Relaxed crystal structures

Al4SbAs3 (P-43m), relaxed in PBEsol:
{"group": "P-43m", "cell": {"a": 5.796}, "sites": [["Al", "4e", 0.2591, 0.2591, 0.2591], ["Sb", "1a", 0, 0, 0], ["As", "3c", 0, 0.5, 0.5]]}

In4SbAs3 (P-43m), relaxed in PBEsol:
{"group": "P-43m", "cell": {"a": 6.197}, "sites": [["In", "4e", 0.2581, 0.2581, 0.2581], ["Sb", "1a", 0, 0, 0], ["As", "3c", 0, 0.5, 0.5]]}
